Relaxed structures from a DFT study of Fe on Cu's site at the 1/2⟨110⟩ edge dislocation in Cu (Fm-3m)

They can include metastable forms and reference structures, such as a clean host or a free molecule. Learned potentials proposed many of the starting structures, and made any amorphous part.

The defect in the dipole's cell (Cu743Fe, net moment 2.7 μB), relaxed in PBEsol with the first 502 atoms held:
744
Lattice="39.2928 0 0 0.0652 24.6673 2.1821 0 0 8.7284" pbc="T T T"
Cu 5.089 1.185 0.643
Cu 7.713 1.241 0.63
Cu 12.999 1.242 0.629
Cu 15.63 1.194 0.639
Cu 10.354 1.254 0.627
Cu 18.799 7.198 0.646
Cu 23.487 0.863 0.704
Cu 20.872 0.974 0.684
Cu 18.251 1.096 0.66
Cu 4.413 7.314 0.707
Cu 16.393 7.328 0.745
Cu 6.801 7.376 0.841
Cu 14.007 7.36 0.882
Cu 9.194 7.347 0.952
Cu 11.606 7.337 0.968
Cu 11.69 3.262 1.247
Cu 1.09 3.043 1.344
Cu 19.637 3.057 1.338
Cu 3.714 3.163 1.313
Cu 6.355 3.248 1.277
Cu 14.358 3.248 1.267
Cu 17.007 3.177 1.303
Cu 9.016 3.266 1.251
Cu 25.071 9.005 1.345
Cu 27.552 8.967 1.328
Cu 30.038 8.955 1.322
Cu 32.524 8.962 1.328
Cu 35.009 8.998 1.342
Cu 27.433 2.8 1.384
Cu 22.25 2.94 1.364
Cu 24.846 2.852 1.379
Cu 22.6 9.085 1.366
Cu 37.483 9.075 1.36
Cu 0.648 9.191 1.385
Cu 20.147 9.207 1.397
Cu 3.089 9.328 1.43
Cu 17.708 9.346 1.448
Cu 22.742 15.31 1.433
Cu 5.526 9.432 1.498
Cu 15.269 9.433 1.52
Cu 20.303 15.45 1.482
Cu 5.437 15.64 1.531
Cu 15.375 15.643 1.532
Cu 17.848 15.568 1.511
Cu 7.921 15.679 1.546
Cu 12.893 15.679 1.548
Cu 10.399 9.442 1.607
Cu 12.832 9.444 1.587
Cu 7.966 9.455 1.571
Cu 10.407 15.689 1.554
Cu 10.356 5.27 1.825
Cu 13.034 5.269 1.841
Cu 4.961 5.233 1.935
Cu 15.742 5.24 1.909
Cu 7.671 5.276 1.856
Cu 21.044 5.02 2.031
Cu 38.989 5.01 2.039
Cu 2.3 5.124 2.001
Cu 18.425 5.138 1.986
Cu 28.745 4.833 2.072
Cu 31.298 4.831 2.073
Cu 23.625 4.925 2.056
Cu 26.189 4.862 2.068
Cu 33.853 4.858 2.071
Cu 36.414 4.918 2.061
Cu 23.883 11.112 2.106
Cu 26.346 11.054 2.075
Cu 21.429 11.22 2.137
Cu 24.061 17.325 2.143
Cu 1.818 11.341 2.164
Cu 18.982 11.357 2.171
Cu 4.266 11.46 2.203
Cu 6.72 11.522 2.248
Cu 16.533 11.468 2.212
Cu 21.652 17.459 2.234
Cu 24.803 23.457 2.235
Cu 22.181 23.559 2.213
Cu 19.561 23.681 2.189
Cu 16.947 23.789 2.17
Cu 6.506 23.856 2.16
Cu 9.114 23.892 2.158
Cu 11.727 23.894 2.159
Cu 14.338 23.862 2.16
Cu 9.175 11.532 2.286
Cu 11.625 11.528 2.291
Cu 14.078 11.518 2.26
Cu 19.193 17.585 2.266
Cu 6.636 17.729 2.274
Cu 14.188 17.732 2.275
Cu 16.699 17.677 2.273
Cu 9.154 17.755 2.276
Cu 11.671 17.755 2.277
Cu 3.779 1.138 2.835
Cu 6.399 1.22 2.817
Cu 14.316 1.224 2.814
Cu 16.941 1.15 2.831
Cu 9.031 1.251 2.81
Cu 11.678 1.251 2.809
Cu 24.998 6.94 2.784
Cu 27.512 6.899 2.781
Cu 30.03 6.886 2.78
Cu 32.547 6.896 2.782
Cu 35.064 6.934 2.784
Cu 22.495 7.017 2.787
Cu 37.572 7.008 2.784
Cu 0.765 7.115 2.794
Cu 20.02 7.13 2.805
Cu 3.209 7.248 2.841
Cu 25.143 13.148 2.826
Cu 24.791 0.82 2.893
Cu 22.18 0.915 2.877
Cu 19.562 1.036 2.854
Cu 17.591 7.269 2.869
Cu 22.69 13.235 2.871
Cu 20.244 13.369 2.907
Cu 17.794 13.494 2.938
Cu 5.608 7.36 2.953
Cu 15.2 7.36 2.996
Cu 5.47 13.57 2.965
Cu 7.936 13.607 2.993
Cu 10.403 13.612 3.007
Cu 12.869 13.604 2.997
Cu 15.334 13.572 2.97
Cu 20.692 19.578 3.042
Cu 18.099 19.684 3.009
Cu 5.306 19.753 2.991
Cu 7.864 19.8 2.985
Cu 10.417 19.815 2.985
Cu 12.971 19.803 2.987
Cu 15.529 19.76 2.993
Cu 12.81 7.347 3.118
Cu 7.995 7.365 3.088
Cu 23.334 19.458 3.099
Cu 10.399 7.336 3.155
Cu 7.683 3.263 3.444
Cu 10.353 3.264 3.428
Cu 13.026 3.259 3.437
Cu 20.946 2.996 3.534
Cu 2.4 3.104 3.512
Cu 18.324 3.12 3.504
Cu 5.032 3.214 3.477
Cu 15.685 3.222 3.467
Cu 23.833 9.04 3.537
Cu 26.311 8.982 3.518
Cu 28.795 8.958 3.506
Cu 31.281 8.956 3.506
Cu 33.767 8.975 3.517
Cu 36.248 9.031 3.533
Cu 26.14 2.821 3.565
Cu 23.549 2.892 3.555
Cu 21.371 9.142 3.562
Cu 38.715 9.129 3.553
Cu 1.87 9.259 3.587
Cu 18.926 9.278 3.602
Cu 4.307 9.389 3.643
Cu 23.96 15.253 3.582
Cu 21.523 15.38 3.643
Cu 14.05 9.445 3.74
Cu 16.489 9.4 3.664
Cu 6.747 9.452 3.719
Cu 19.077 15.513 3.68
Cu 4.199 15.605 3.705
Cu 16.613 15.611 3.704
Cu 6.678 15.664 3.721
Cu 9.164 15.687 3.733
Cu 11.65 15.686 3.735
Cu 14.135 15.665 3.723
Cu 22.108 21.536 3.732
Cu 19.487 21.659 3.703
Cu 6.545 21.821 3.673
Cu 14.296 21.827 3.674
Cu 16.885 21.76 3.683
Cu 9.128 21.856 3.671
Cu 11.711 21.858 3.672
Cu 9.183 9.448 3.778
Cu 11.615 9.441 3.786
Cu 9.018 5.274 4.016
Cu 11.693 5.269 4.009
Cu 17.093 5.196 4.133
Cu 6.315 5.265 4.074
Cu 14.385 5.262 4.051
Cu 24.909 4.889 4.246
Cu 35.132 4.884 4.25
Cu 22.338 4.968 4.228
Cu 37.699 4.961 4.234
Cu 0.993 5.065 4.204
Cu 19.741 5.077 4.194
Cu 3.622 5.183 4.154
Cu 27.579 11.041 4.244
Cu 27.468 4.844 4.253
Cu 30.021 4.828 4.255
Cu 32.575 4.841 4.255
Cu 25.114 11.077 4.273
Cu 22.654 11.16 4.304
Cu 20.205 11.288 4.336
Cu 5.203 23.822 4.347
Cu 15.642 23.831 4.346
Cu 7.809 23.879 4.34
Cu 10.42 23.897 4.341
Cu 13.033 23.882 4.341
Cu 3.041 11.406 4.365
Cu 17.758 11.419 4.373
Cu 5.492 11.499 4.407
Cu 15.305 11.501 4.418
Cu 22.862 17.388 4.38
Cu 20.428 17.526 4.438
Cu 23.492 23.503 4.407
Cu 20.87 23.62 4.383
Cu 18.253 23.739 4.361
Cu 7.948 11.531 4.452
Cu 10.4 11.53 4.475
Cu 12.851 11.526 4.461
Cu 17.949 17.636 4.453
Cu 5.379 17.704 4.455
Cu 7.895 17.745 4.457
Cu 12.93 17.747 4.459
Cu 15.445 17.709 4.456
Cu 10.413 17.758 4.459
Cu 20.872 0.974 5.048
Cu 18.251 1.096 5.024
Cu 5.089 1.185 5.007
Cu 7.713 1.241 4.994
Cu 12.999 1.242 4.993
Cu 15.63 1.194 5.003
Cu 10.354 1.254 4.991
Cu 26.254 6.915 4.964
Cu 28.771 6.889 4.962
Cu 31.288 6.888 4.963
Cu 33.806 6.911 4.966
Cu 23.744 6.974 4.967
Cu 36.32 6.966 4.966
Cu 21.253 7.069 4.975
Cu 38.819 7.058 4.969
Cu 1.993 7.179 4.992
Cu 18.799 7.198 5.011
Cu 23.916 13.183 5.031
Cu 23.487 0.863 5.068
Cu 4.413 7.314 5.071
Cu 16.393 7.328 5.109
Cu 21.467 13.3 5.072
Cu 19.02 13.436 5.105
Cu 4.239 13.533 5.133
Cu 16.565 13.54 5.136
Cu 6.801 7.376 5.206
Cu 14.007 7.36 5.246
Cu 6.703 13.594 5.162
Cu 9.17 13.612 5.185
Cu 11.636 13.61 5.187
Cu 14.101 13.593 5.167
Cu 22.005 19.517 5.248
Cu 19.391 19.634 5.205
Cu 16.812 19.727 5.182
Cu 6.586 19.781 5.169
Cu 9.141 19.811 5.166
Cu 11.694 19.812 5.167
Cu 14.249 19.785 5.171
Cu 9.194 7.347 5.316
Cu 11.606 7.337 5.332
Cu 6.355 3.248 5.641
Cu 14.358 3.248 5.632
Cu 9.016 3.266 5.615
Cu 11.69 3.262 5.612
Cu 27.433 2.8 5.749
Cu 22.25 2.94 5.728
Cu 24.846 2.852 5.743
Cu 1.09 3.043 5.708
Cu 19.637 3.057 5.702
Cu 3.714 3.163 5.677
Cu 17.007 3.177 5.668
Cu 25.071 9.005 5.709
Cu 27.552 8.967 5.693
Cu 30.038 8.955 5.686
Cu 32.524 8.962 5.692
Cu 35.009 8.998 5.707
Cu 22.6 9.085 5.73
Cu 37.483 9.075 5.724
Cu 0.648 9.191 5.75
Cu 20.147 9.207 5.761
Cu 3.089 9.328 5.794
Cu 17.708 9.346 5.812
Cu 22.742 15.31 5.798
Cu 20.303 15.45 5.846
Cu 5.526 9.432 5.862
Cu 15.269 9.433 5.884
Cu 7.966 9.455 5.936
Cu 5.437 15.64 5.896
Cu 15.375 15.643 5.896
Cu 17.848 15.568 5.875
Cu 7.921 15.679 5.91
Cu 10.407 15.689 5.918
Cu 12.893 15.679 5.912
Cu 23.424 21.477 5.933
Cu 20.795 21.598 5.898
Cu 18.184 21.713 5.874
Cu 5.251 21.791 5.859
Cu 7.837 21.843 5.854
Cu 13.003 21.847 5.855
Cu 15.589 21.798 5.86
Cu 10.42 21.861 5.854
Cu 10.399 9.442 5.971
Cu 12.832 9.444 5.951
Cu 7.671 5.276 6.22
Cu 10.356 5.27 6.189
Cu 13.034 5.268 6.205
Cu 18.425 5.138 6.35
Cu 4.961 5.233 6.299
Cu 15.742 5.24 6.273
Cu 28.745 4.833 6.436
Cu 31.298 4.831 6.437
Cu 23.625 4.925 6.421
Cu 26.189 4.862 6.432
Cu 33.853 4.858 6.435
Cu 36.414 4.918 6.425
Cu 21.044 5.02 6.395
Cu 38.989 5.01 6.403
Cu 2.3 5.124 6.365
Cu 26.346 11.054 6.439
Cu 23.883 11.112 6.471
Cu 21.429 11.22 6.501
Cu 1.818 11.341 6.528
Cu 18.982 11.357 6.535
Cu 24.061 17.325 6.507
Cu 16.947 23.789 6.534
Cu 6.506 23.856 6.524
Cu 9.114 23.892 6.523
Cu 11.727 23.894 6.523
Cu 14.338 23.862 6.525
Cu 4.266 11.46 6.567
Cu 6.72 11.522 6.612
Cu 9.175 11.532 6.65
Cu 14.078 11.518 6.624
Cu 16.533 11.468 6.577
Cu 21.652 17.459 6.599
Cu 19.193 17.585 6.631
Cu 6.636 17.729 6.638
Cu 14.188 17.732 6.639
Cu 16.699 17.677 6.637
Cu 9.154 17.755 6.641
Cu 11.671 17.755 6.642
Cu 24.803 23.457 6.599
Cu 22.181 23.559 6.577
Cu 19.561 23.681 6.553
Cu 11.625 11.528 6.655
Cu 24.998 6.94 7.148
Cu 27.512 6.899 7.145
Cu 30.03 6.886 7.144
Cu 32.547 6.896 7.146
Cu 35.064 6.934 7.148
Cu 37.572 7.008 7.148
Cu 22.18 0.915 7.241
Cu 19.562 1.036 7.218
Cu 3.779 1.138 7.199
Cu 6.399 1.22 7.181
Cu 14.316 1.224 7.178
Cu 16.941 1.15 7.195
Cu 9.031 1.251 7.173
Cu 11.678 1.251 7.173
Cu 22.495 7.017 7.151
Cu 0.765 7.115 7.157
Cu 20.02 7.13 7.168
Cu 3.209 7.248 7.204
Cu 17.591 7.269 7.233
Cu 25.143 13.148 7.19
Cu 22.69 13.235 7.235
Cu 24.791 0.82 7.256
Cu 5.608 7.36 7.316
Cu 20.244 13.369 7.271
Cu 17.794 13.494 7.303
Cu 5.47 13.57 7.33
Cu 15.334 13.572 7.334
Cu 7.864 19.8 7.349
Cu 10.417 19.815 7.349
Cu 15.2 7.36 7.36
Cu 7.936 13.607 7.357
Cu 10.403 13.612 7.371
Cu 12.869 13.604 7.362
Cu 20.692 19.578 7.406
Cu 18.099 19.684 7.374
Cu 5.306 19.753 7.355
Cu 12.971 19.803 7.351
Cu 15.529 19.76 7.357
Cu 10.399 7.336 7.519
Cu 12.809 7.347 7.482
Cu 7.995 7.365 7.452
Cu 23.334 19.458 7.463
Cu 5.032 3.214 7.841
Cu 15.685 3.222 7.83
Cu 7.683 3.263 7.808
Cu 10.353 3.264 7.792
Cu 13.026 3.259 7.801
Cu 26.14 2.821 7.929
Cu 23.549 2.892 7.919
Cu 20.946 2.996 7.898
Cu 2.4 3.104 7.875
Cu 18.324 3.12 7.868
Cu 23.833 9.04 7.901
Cu 26.311 8.982 7.882
Cu 28.795 8.958 7.869
Cu 31.281 8.956 7.869
Cu 33.767 8.975 7.881
Cu 36.248 9.031 7.896
Cu 21.371 9.142 7.926
Cu 38.715 9.129 7.917
Cu 23.96 15.253 7.947
Cu 1.87 9.259 7.951
Cu 18.926 9.278 7.965
Cu 4.307 9.389 8.007
Cu 16.489 9.4 8.028
Cu 21.523 15.379 8.007
Cu 19.077 15.513 8.045
Cu 6.545 21.821 8.037
Cu 14.296 21.827 8.038
Cu 16.885 21.76 8.048
Cu 9.128 21.856 8.036
Cu 11.711 21.858 8.036
Cu 9.183 9.448 8.142
Cu 14.05 9.445 8.104
Cu 6.747 9.452 8.083
Cu 4.199 15.605 8.07
Cu 16.613 15.611 8.069
Cu 6.678 15.664 8.086
Cu 9.164 15.687 8.098
Cu 11.65 15.686 8.099
Cu 14.135 15.665 8.088
Cu 22.108 21.536 8.097
Cu 19.487 21.659 8.067
Cu 11.615 9.441 8.15
Cu 6.315 5.265 8.438
Cu 9.018 5.274 8.38
Cu 11.693 5.269 8.373
Cu 14.385 5.262 8.414
Cu 3.622 5.183 8.518
Cu 17.093 5.196 8.497
Cu 27.468 4.844 8.616
Cu 30.021 4.828 8.618
Cu 32.575 4.841 8.619
Cu 24.909 4.889 8.609
Cu 35.132 4.884 8.613
Cu 22.338 4.968 8.592
Cu 37.699 4.961 8.597
Cu 0.993 5.065 8.568
Cu 19.741 5.077 8.558
Cu 27.579 11.041 8.608
Cu 25.114 11.077 8.637
Cu 22.654 11.16 8.668
Cu 20.205 11.288 8.699
Cu 3.041 11.406 8.729
Cu 17.758 11.419 8.737
Cu 22.862 17.388 8.744
Cu 20.87 23.62 8.748
Cu 18.253 23.739 8.725
Cu 5.203 23.822 8.711
Cu 15.642 23.831 8.711
Cu 7.809 23.879 8.705
Cu 10.42 23.897 8.706
Cu 13.033 23.882 8.706
Cu 5.492 11.499 8.771
Cu 7.948 11.531 8.816
Cu 10.4 11.53 8.839
Cu 12.851 11.526 8.825
Cu 15.305 11.501 8.782
Cu 20.428 17.526 8.803
Cu 17.949 17.636 8.818
Cu 5.379 17.704 8.82
Cu 7.895 17.745 8.822
Cu 12.93 17.747 8.823
Cu 15.445 17.709 8.821
Cu 10.413 17.758 8.824
Cu 23.492 23.503 8.771
Cu 26.254 6.915 9.328
Cu 28.771 6.889 9.326
Cu 31.288 6.888 9.327
Cu 33.806 6.911 9.329
Cu 23.744 6.974 9.331
Cu 36.32 6.966 9.33
Cu 21.253 7.069 9.338
Cu 38.819 7.058 9.332
Cu 1.993 7.179 9.356
Cu 23.916 13.183 9.396
Cu 21.467 13.3 9.436
Cu 19.02 13.436 9.47
Cu 4.239 13.533 9.498
Cu 16.565 13.54 9.501
Cu 6.703 13.594 9.527
Cu 9.17 13.612 9.549
Cu 14.101 13.593 9.532
Cu 16.812 19.727 9.546
Cu 6.586 19.781 9.534
Cu 9.141 19.811 9.531
Cu 11.694 19.812 9.532
Cu 14.249 19.785 9.536
Cu 11.636 13.61 9.552
Cu 22.005 19.517 9.613
Cu 19.391 19.634 9.57
Cu 18.184 21.713 10.239
Cu 5.251 21.791 10.224
Cu 7.837 21.843 10.218
Cu 13.003 21.847 10.22
Cu 15.589 21.798 10.224
Cu 10.42 21.861 10.219
Cu 23.424 21.477 10.297
Cu 20.795 21.598 10.263
Cu 31.32 0.749 0.717
Cu 26.096 0.787 0.714
Cu 28.707 0.75 0.715
Cu 33.928 0.784 0.715
Cu 36.534 0.856 0.705
Cu 39.145 0.963 0.686
Cu 2.47 1.083 0.664
Cu 30.016 2.782 1.385
Cu 32.599 2.797 1.386
Cu 35.184 2.846 1.381
Cu 37.776 2.932 1.366
Cu 25.179 15.216 1.362
Cu 34.922 15.203 1.373
Cu 37.358 15.308 1.443
Cu 0.506 15.441 1.488
Cu 2.963 15.559 1.514
Cu 28.844 17.306 1.912
Cu 31.254 17.298 1.919
Cu 26.447 17.283 2.005
Cu 33.642 17.254 2.023
Cu 28.811 11.034 2.053
Cu 31.277 11.031 2.054
Cu 33.745 11.046 2.076
Cu 36.209 11.102 2.104
Cu 38.665 11.208 2.132
Cu 36.027 17.33 2.167
Cu 38.45 17.454 2.246
Cu 27.433 23.404 2.245
Cu 30.079 23.388 2.248
Cu 32.72 23.4 2.245
Cu 35.345 23.453 2.233
Cu 37.964 23.551 2.213
Cu 1.289 23.67 2.191
Cu 3.901 23.78 2.172
Cu 1.625 17.575 2.271
Cu 4.123 17.67 2.274
Cu 27.597 13.119 2.782
Cu 30.048 13.113 2.764
Cu 32.5 13.11 2.785
Cu 34.956 13.137 2.83
Cu 30.012 0.748 2.898
Cu 27.401 0.764 2.898
Cu 32.625 0.76 2.899
Cu 35.231 0.814 2.893
Cu 37.841 0.91 2.879
Cu 1.161 1.024 2.858
Cu 37.408 13.228 2.871
Cu 0.56 13.358 2.908
Cu 3.01 13.484 2.938
Cu 0.153 19.568 3.039
Cu 2.739 19.674 3.008
Cu 36.809 19.457 3.091
Cu 26.04 19.385 3.182
Cu 28.736 19.375 3.228
Cu 31.425 19.37 3.223
Fe 34.134 19.363 3.158
Cu 39.078 2.986 3.539
Cu 26.4 15.201 3.506
Cu 28.835 15.203 3.455
Cu 31.265 15.195 3.459
Cu 33.701 15.185 3.517
Cu 28.724 2.788 3.567
Cu 31.308 2.785 3.568
Cu 33.891 2.818 3.566
Cu 36.478 2.885 3.557
Cu 36.141 15.245 3.593
Cu 38.578 15.374 3.649
Cu 1.733 15.504 3.686
Cu 38.037 21.532 3.731
Cu 1.358 21.649 3.704
Cu 3.957 21.751 3.683
Cu 24.745 21.429 3.769
Cu 27.403 21.386 3.8
Cu 30.078 21.38 3.81
Cu 32.754 21.377 3.795
Cu 35.402 21.427 3.768
Cu 27.643 17.295 4.129
Cu 30.052 17.308 4.085
Cu 32.458 17.281 4.144
Cu 30.044 11.031 4.232
Cu 32.511 11.034 4.245
Cu 34.978 11.067 4.272
Cu 37.439 11.15 4.299
Cu 0.596 11.274 4.33
Cu 25.255 17.288 4.257
Cu 34.84 17.27 4.288
Cu 37.238 17.386 4.396
Cu 0.386 17.518 4.444
Cu 26.116 23.425 4.424
Cu 28.754 23.394 4.429
Cu 31.399 23.393 4.43
Cu 34.034 23.422 4.423
Cu 36.658 23.502 4.407
Cu 39.274 23.611 4.384
Cu 2.595 23.727 4.363
Cu 2.87 17.627 4.455
Cu 2.47 1.083 5.029
Cu 26.37 13.128 4.984
Cu 28.823 13.116 4.95
Cu 31.274 13.111 4.952
Cu 33.728 13.117 4.989
Cu 36.183 13.174 5.034
Cu 31.32 0.749 5.081
Cu 26.096 0.787 5.078
Cu 28.707 0.75 5.08
Cu 33.928 0.784 5.078
Cu 36.534 0.857 5.069
Cu 39.145 0.963 5.051
Cu 38.631 13.291 5.072
Cu 1.784 13.424 5.106
Cu 38.14 19.51 5.24
Cu 1.45 19.624 5.204
Cu 4.024 19.718 5.18
Cu 24.681 19.412 5.322
Cu 35.475 19.403 5.307
Cu 27.392 19.376 5.395
Cu 30.072 19.373 5.411
Cu 32.766 19.367 5.382
Cu 30.05 15.203 5.631
Cu 30.016 2.783 5.75
Cu 35.184 2.846 5.746
Cu 37.776 2.932 5.731
Cu 25.18 15.216 5.726
Cu 27.618 15.199 5.656
Cu 32.483 15.187 5.665
Cu 34.923 15.2 5.741
Cu 32.599 2.797 5.75
Cu 37.359 15.306 5.806
Cu 0.506 15.441 5.852
Cu 2.963 15.559 5.879
Cu 36.723 21.472 5.929
Cu 0.054 21.591 5.899
Cu 2.66 21.703 5.874
Cu 26.071 21.399 5.968
Cu 28.74 21.382 5.99
Cu 31.415 21.377 5.988
Cu 34.08 21.391 5.962
Cu 28.844 17.306 6.275
Cu 31.255 17.298 6.283
Cu 28.811 11.035 6.417
Cu 31.277 11.031 6.418
Cu 33.745 11.046 6.44
Cu 26.447 17.282 6.369
Cu 33.648 17.265 6.392
Cu 36.209 11.102 6.468
Cu 38.664 11.209 6.496
Cu 36.037 17.321 6.53
Cu 3.9 23.78 6.536
Cu 38.454 17.454 6.61
Cu 1.625 17.576 6.635
Cu 4.123 17.67 6.637
Cu 27.433 23.404 6.61
Cu 30.078 23.39 6.611
Cu 32.721 23.399 6.609
Cu 35.345 23.452 6.597
Cu 37.965 23.551 6.577
Cu 1.29 23.671 6.556
Cu 27.597 13.119 7.146
Cu 30.048 13.115 7.128
Cu 37.839 0.907 7.243
Cu 1.161 1.023 7.222
Cu 32.5 13.11 7.15
Cu 34.956 13.136 7.196
Cu 37.407 13.228 7.236
Cu 30.014 0.746 7.262
Cu 27.401 0.764 7.262
Cu 32.626 0.76 7.262
Cu 35.231 0.814 7.257
Cu 0.56 13.359 7.272
Cu 3.01 13.484 7.302
Cu 0.151 19.569 7.403
Cu 2.739 19.674 7.372
Cu 26.039 19.385 7.546
Cu 34.117 19.374 7.53
Cu 36.819 19.452 7.453
Cu 28.737 19.375 7.593
Cu 31.409 19.369 7.587
Cu 28.833 15.202 7.819
Cu 31.265 15.196 7.823
Cu 28.725 2.787 7.931
Cu 31.308 2.785 7.932
Cu 33.891 2.817 7.931
Cu 36.478 2.884 7.921
Cu 39.078 2.985 7.903
Cu 26.399 15.2 7.87
Cu 33.701 15.189 7.881
Cu 36.141 15.247 7.957
Cu 38.578 15.374 8.014
Cu 1.733 15.504 8.049
Cu 3.957 21.751 8.048
Cu 24.745 21.429 8.134
Cu 35.402 21.423 8.127
Cu 38.034 21.529 8.096
Cu 1.359 21.649 8.068
Cu 27.403 21.386 8.164
Cu 30.079 21.379 8.174
Cu 32.751 21.376 8.159
Cu 30.049 17.308 8.448
Cu 27.642 17.295 8.494
Cu 32.453 17.278 8.508
Cu 30.043 11.03 8.596
Cu 32.511 11.034 8.61
Cu 34.978 11.066 8.637
Cu 25.254 17.288 8.621
Cu 34.84 17.276 8.645
Cu 37.438 11.15 8.664
Cu 0.596 11.274 8.694
Cu 39.273 23.61 8.748
Cu 2.596 23.728 8.727
Cu 37.238 17.385 8.761
Cu 0.387 17.518 8.81
Cu 2.871 17.626 8.82
Cu 26.116 23.425 8.788
Cu 28.755 23.393 8.794
Cu 31.402 23.39 8.794
Cu 34.034 23.42 8.784
Cu 36.654 23.497 8.77
Cu 26.37 13.128 9.348
Cu 28.823 13.116 9.315
Cu 31.272 13.108 9.316
Cu 33.728 13.117 9.352
Cu 36.183 13.175 9.398
Cu 38.631 13.291 9.437
Cu 1.784 13.424 9.47
Cu 4.024 19.718 9.544
Cu 38.137 19.509 9.609
Cu 1.448 19.624 9.567
Cu 24.681 19.412 9.687
Cu 32.767 19.362 9.748
Cu 35.471 19.407 9.668
Cu 27.393 19.376 9.758
Cu 30.074 19.373 9.781
Cu 27.617 15.199 10.021
Cu 30.049 15.202 9.996
Cu 32.48 15.18 10.026
Cu 2.659 21.703 10.239
Cu 26.072 21.399 10.333
Cu 34.078 21.391 10.331
Cu 36.72 21.473 10.293
Cu 39.344 21.59 10.263
Cu 28.741 21.381 10.354
Cu 31.416 21.375 10.351
